Relaxed point defects in NbGeSb (P4/nmm)

Each is one defect in a periodic cell, named by the atoms that it adds and removes. Nearby atoms may have rearranged, and its site needn't be the most stable one. Unless it was free, the lattice is the bulk crystal's, which may come from another functional.

One interstitial O atom (Ge16Nb16OSb16), relaxed in r2SCAN with the lattice free:
49
Lattice="-7.4785 -7.5251 0 -7.4784 7.5251 0 7.4785 0 -8.2769" pbc="T T T"
Ge 2.791 0.939 -7.884
Nb -2.812 -2.815 -6.259
Nb 0.916 -2.833 -6.259
Nb -6.561 0.939 -6.283
Nb -2.813 0.939 -6.283
Nb -2.812 4.692 -6.259
Nb 0.916 4.71 -6.259
Nb -2.774 -6.587 -6.232
Nb 0.878 0.939 -6.232
Sb -4.687 -4.687 -5.081
Sb -0.928 -4.698 -5.086
Sb -8.407 -0.95 -5.086
Sb -0.967 -0.95 -5.086
Sb 2.791 -0.961 -5.081
Sb -4.687 -0.949 -5.111
Sb -4.687 2.826 -5.111
Sb -0.967 2.827 -5.086
Sb -6.581 0.939 -3.313
Sb -2.793 0.939 -3.313
Sb -6.56 -2.84 -3.212
Sb -2.814 -2.84 -3.212
Sb -10.29 0.939 -3.213
Sb 0.916 0.939 -3.213
Sb -6.56 4.717 -3.212
Sb -2.814 4.717 -3.212
Nb -4.687 -4.728 -2.057
Nb -12.166 -0.92 -2.057
Nb -8.418 -0.933 -2.053
Nb -0.956 -0.933 -2.053
Nb -8.418 2.81 -2.053
Nb -0.956 2.81 -2.053
Nb -4.687 -1.035 -2.046
Nb -4.687 2.912 -2.046
O -4.687 0.939 -1.385
Ge -10.286 -4.656 -0.002
Ge -6.561 -4.719 -0.031
Ge -4.687 -2.874 -0.005
Ge -12.166 -2.774 -0.005
Ge -8.426 -2.824 -0.02
Ge -6.567 -0.992 -0.002
Ge -2.808 -0.992 -0.002
Ge -10.292 -0.929 -0.031
Ge -12.166 0.939 -0.031
Ge -8.414 0.939 -0.031
Ge -0.96 0.939 -0.031
Ge -10.292 2.806 -0.031
Ge -6.567 2.869 -0.002
Ge -8.426 4.701 -0.02
Ge -6.561 6.596 -0.031

One interstitial He atom (Ge24HeNb24Sb24), relaxed in r2SCAN with the lattice free:
73
Lattice="7.4698 0 8.2587 0 0 -16.5174 0 11.2163 0" pbc="T T T"
Nb 0.935 0.933 -14.477
Nb 0.935 4.685 -14.467
Nb 0.935 8.397 -14.467
Sb 2.805 2.805 -13.311
Sb 2.808 6.541 -13.305
Sb 2.805 10.277 -13.311
Sb 0.935 0.933 -11.446
Sb 0.935 4.671 -11.438
Sb 0.935 8.41 -11.438
Nb 2.802 2.803 -10.275
Nb 2.803 6.541 -10.272
Nb 2.802 10.279 -10.275
Ge 2.8 0.933 -8.255
Ge 0.935 2.804 -8.255
Ge 2.798 4.674 -8.25
Ge 2.798 8.408 -8.25
Ge 0.935 10.277 -8.255
Ge 6.47 0.933 -8.207
Ge 4.659 2.812 -8.246
Ge 6.529 4.682 -8.246
Ge 0.935 6.541 -8.248
Ge 4.662 6.541 -8.247
Ge 6.529 8.4 -8.246
Ge 4.659 10.27 -8.246
Nb 0.935 0.933 -6.24
Nb 4.657 0.933 -6.214
Nb 0.935 4.676 -6.225
Nb 4.667 4.677 -6.222
Nb 0.935 8.406 -6.225
Nb 4.667 8.405 -6.222
Sb 2.804 2.811 -5.06
Sb 6.534 2.805 -5.052
Sb 2.801 6.541 -5.051
Sb 2.804 10.27 -5.06
Sb 6.534 10.277 -5.052
Sb 6.532 6.541 -5.046
Sb 0.935 0.933 -3.323
Sb 4.669 0.933 -3.185
Sb 0.935 4.673 -3.183
Sb 4.668 4.671 -3.18
Sb 0.935 8.409 -3.183
Sb 4.668 8.411 -3.18
Nb 2.813 2.813 -2.018
Nb 6.538 2.803 -2.017
Nb 2.802 6.541 -2.012
Nb 6.537 6.541 -2.013
Nb 2.813 10.268 -2.018
Nb 6.538 10.279 -2.017
He 0.935 0.933 -1.061
Ge 6.539 0.933 0.004
Ge 4.681 2.812 0.012
Ge 2.811 4.682 0.013
Ge 6.542 4.674 0.009
Ge 0.935 6.541 0.016
Ge 4.677 6.541 0.012
Ge 2.811 8.4 0.013
Ge 6.542 8.408 0.009
Ge 4.681 10.27 0.012
Ge 2.87 0.933 0.051
Ge 0.935 2.869 0.053
Ge 0.935 10.212 0.053
Nb 4.683 0.933 2.045
Nb 4.672 4.677 2.037
Nb 4.672 8.405 2.037
Sb 6.536 2.811 3.199
Sb 6.539 6.541 3.208
Sb 6.536 10.27 3.199
Sb 4.67 0.933 5.074
Sb 4.671 4.671 5.078
Sb 4.671 8.411 5.078
Nb 6.527 2.813 6.241
Nb 6.538 6.541 6.246
Nb 6.527 10.268 6.241

One interstitial N atom (Ge24NNb24Sb24), relaxed in r2SCAN with the lattice free:
73
Lattice="7.5031 0 8.2601 0 0 -16.5203 0 11.225 0" pbc="T T T"
Nb 0.855 0.933 -14.516
Nb 0.942 4.682 -14.502
Nb 0.942 8.41 -14.502
Sb 2.821 2.863 -13.275
Sb 2.821 6.546 -13.322
Sb 2.821 10.229 -13.275
Sb 0.943 0.933 -11.452
Sb 0.959 4.677 -11.457
Sb 0.959 8.415 -11.457
Nb 2.821 2.804 -10.278
Nb 2.821 6.546 -10.281
Nb 2.821 10.288 -10.278
Ge 2.821 0.933 -8.253
Ge 6.535 0.933 -8.283
Ge 0.954 2.808 -8.258
Ge 4.687 2.808 -8.258
Ge 2.821 4.674 -8.254
Ge 6.563 4.685 -8.268
Ge 0.954 6.546 -8.262
Ge 4.688 6.546 -8.262
Ge 2.821 8.418 -8.254
Ge 6.563 8.407 -8.268
Ge 0.954 10.284 -8.258
Ge 4.687 10.284 -8.258
Nb 0.967 0.933 -6.239
Nb 4.675 0.933 -6.239
Nb 0.952 4.686 -6.233
Nb 4.69 4.686 -6.232
Nb 0.952 8.405 -6.233
Nb 4.69 8.405 -6.232
Sb 2.821 2.815 -5.069
Sb 6.549 2.819 -5.07
Sb 2.821 6.546 -5.06
Sb 6.581 6.546 -5.07
Sb 2.821 10.277 -5.069
Sb 6.549 10.273 -5.07
Sb 0.931 0.933 -3.206
Sb 4.711 0.933 -3.206
Sb 0.933 4.693 -3.2
Sb 4.708 4.693 -3.2
Sb 0.933 8.399 -3.2
Sb 4.708 8.399 -3.2
Nb 2.821 2.839 -2.048
Nb 6.587 2.813 -2.041
Nb 2.821 6.546 -2.028
Nb 6.579 6.546 -2.031
Nb 2.821 10.253 -2.048
Nb 6.587 10.279 -2.041
Ge 2.821 0.933 -0.288
Ge 6.61 0.933 -0.023
Ge 0.895 2.83 -0.026
Ge 4.746 2.83 -0.026
Ge 2.821 4.677 -0.004
Ge 6.582 4.685 -0.008
Ge 0.944 6.546 -0.007
Ge 4.697 6.546 -0.007
Ge 2.821 8.415 -0.004
Ge 6.582 8.407 -0.008
Ge 0.895 10.262 -0.026
Ge 4.746 10.262 -0.026
N 2.821 0.933 1.559
Nb 4.786 0.933 2.004
Nb 4.7 4.682 2.018
Nb 4.7 8.41 2.018
Sb 6.595 2.819 3.19
Sb 6.564 6.546 3.19
Sb 6.595 10.273 3.19
Sb 4.698 0.933 5.069
Sb 4.683 4.677 5.063
Sb 4.683 8.415 5.063
Nb 6.558 2.813 6.219
Nb 6.566 6.546 6.229
Nb 6.558 10.279 6.219

One interstitial P atom (Ge24Nb24PSb24), relaxed in r2SCAN with the lattice free:
73
Lattice="7.5707 0 8.2708 0 0 -16.5415 0 11.249 0" pbc="T T T"
Nb 0.591 0.935 -14.481
Nb 0.923 4.71 -14.536
Nb 0.923 8.41 -14.536
Sb 2.842 6.56 -13.369
Sb 2.842 2.947 -13.297
Sb 2.842 10.172 -13.297
Sb 0.915 0.935 -11.499
Sb 0.937 4.701 -11.486
Sb 0.937 8.419 -11.486
Nb 2.842 2.805 -10.345
Nb 2.842 6.56 -10.334
Nb 2.842 10.315 -10.345
Ge 2.842 0.935 -8.307
Ge 6.541 0.935 -8.341
Ge 0.973 2.82 -8.306
Ge 4.711 2.82 -8.306
Ge 2.842 4.691 -8.31
Ge 6.614 4.694 -8.295
Ge 0.959 6.56 -8.307
Ge 4.725 6.56 -8.307
Ge 2.842 8.428 -8.31
Ge 6.614 8.426 -8.295
Ge 0.973 10.3 -8.306
Ge 4.711 10.3 -8.306
Nb 0.997 0.935 -6.284
Nb 4.687 0.935 -6.284
Nb 0.972 4.71 -6.274
Nb 4.712 4.71 -6.274
Nb 0.972 8.409 -6.274
Nb 4.712 8.409 -6.274
Sb 2.842 2.828 -5.112
Sb 6.534 2.876 -5.069
Sb 2.842 6.56 -5.086
Sb 6.617 6.56 -5.102
Sb 6.534 10.243 -5.069
Sb 2.842 10.291 -5.112
Sb 0.935 0.935 -3.237
Sb 4.748 0.935 -3.237
Sb 0.942 4.726 -3.217
Sb 4.742 4.726 -3.217
Sb 0.942 8.393 -3.217
Sb 4.742 8.393 -3.217
Nb 6.643 2.834 -2.069
Nb 2.842 2.893 -2.111
Nb 6.628 6.56 -2.05
Nb 2.842 10.227 -2.111
Nb 6.643 10.286 -2.069
Nb 2.842 6.56 -2.032
Ge 2.842 0.935 -0.547
Ge 6.713 0.935 -0.071
Ge 0.868 2.817 -0.023
Ge 4.816 2.817 -0.023
Ge 2.842 4.673 -0.011
Ge 6.64 4.694 -0.024
Ge 0.95 6.56 -0.018
Ge 4.734 6.56 -0.018
Ge 2.842 8.446 -0.011
Ge 6.64 8.426 -0.024
Ge 0.868 10.303 -0.023
Ge 4.816 10.303 -0.023
P 2.842 0.935 1.626
Nb 4.761 4.71 2.006
Nb 4.761 8.41 2.006
Nb 5.093 0.935 2.06
Sb 6.721 2.876 3.201
Sb 6.638 6.56 3.169
Sb 6.721 10.243 3.201
Sb 4.769 0.935 5.042
Sb 4.747 4.701 5.056
Sb 4.747 8.419 5.056
Nb 6.612 2.834 6.202
Nb 6.626 6.56 6.22
Nb 6.612 10.286 6.202
